Relaxed point defects in KAuCd3 (I4mm)

Each is one defect in a periodic cell, named by the atoms that it adds and removes. Nearby atoms may have rearranged, and its site needn't be the most stable one. Unless it was free, the lattice is the bulk crystal's, which may come from another functional.

One Cd vacancy (Au10Cd29K10), relaxed in r2SCAN:
49
Lattice="-4.6647 0 -12.2976 13.9941 -4.6647 12.2976 -18.6588 -4.6647 -12.2976" pbc="T T T"
Cd -21.133 -4.653 -21.511
Cd -18.696 -4.689 -19.817
Au -18.581 -4.695 -17.098
Au -13.978 -4.589 -17.106
Cd -11.672 -4.652 -15.456
Cd -16.283 -4.626 -15.465
Cd -13.99 -6.786 -15.335
Cd -11.629 -6.97 -13.604
Cd -11.707 -2.363 -13.571
K -9.329 -4.672 -12.151
K -14.009 -4.665 -12.143
Au -11.641 -7.015 -10.87
Au -7.02 -7.003 -10.856
Au -6.967 -2.321 -10.876
Cd -4.685 -6.971 -9.264
Cd -6.991 -4.654 -9.274
Cd -9.303 -2.344 -9.298
Cd -9.335 -7.141 -9.241
Cd -11.683 -4.693 -9.25
Cd -4.661 -2.178 -9.23
Cd -9.295 -4.712 -7.525
Cd -4.675 -4.61 -7.512
K -2.334 -6.995 -6.138
K -7.093 -7.106 -6.047
K -6.898 -2.22 -6.048
K -2.446 -2.234 -6.045
Au -4.699 -4.734 -4.791
Au -0.081 -4.656 -4.797
Cd -2.368 -4.695 -3.167
Cd -4.636 -7.034 -3.135
Cd -0.025 -6.975 -3.129
Cd 2.13 -4.673 -3.058
Cd 0.001 -2.345 -3.139
Cd -4.689 -2.533 -3.027
Cd -2.31 -6.995 -1.291
Cd -2.311 -2.376 -1.311
Cd 2.318 -2.303 -1.306
K 0.008 -4.656 0.149
K 4.669 -4.669 0.059
K 9.331 -4.663 0.082
Au 2.3 -2.303 1.433
Au 2.317 -7.002 1.462
Cd 2.359 -4.646 3.038
Cd 4.667 -2.336 2.973
Cd 7.126 -4.677 3.067
Cd 4.72 -4.645 4.779
K 7.115 -2.434 6.252
Au 9.326 -4.662 8.134
Cd 11.863 -4.67 9.225
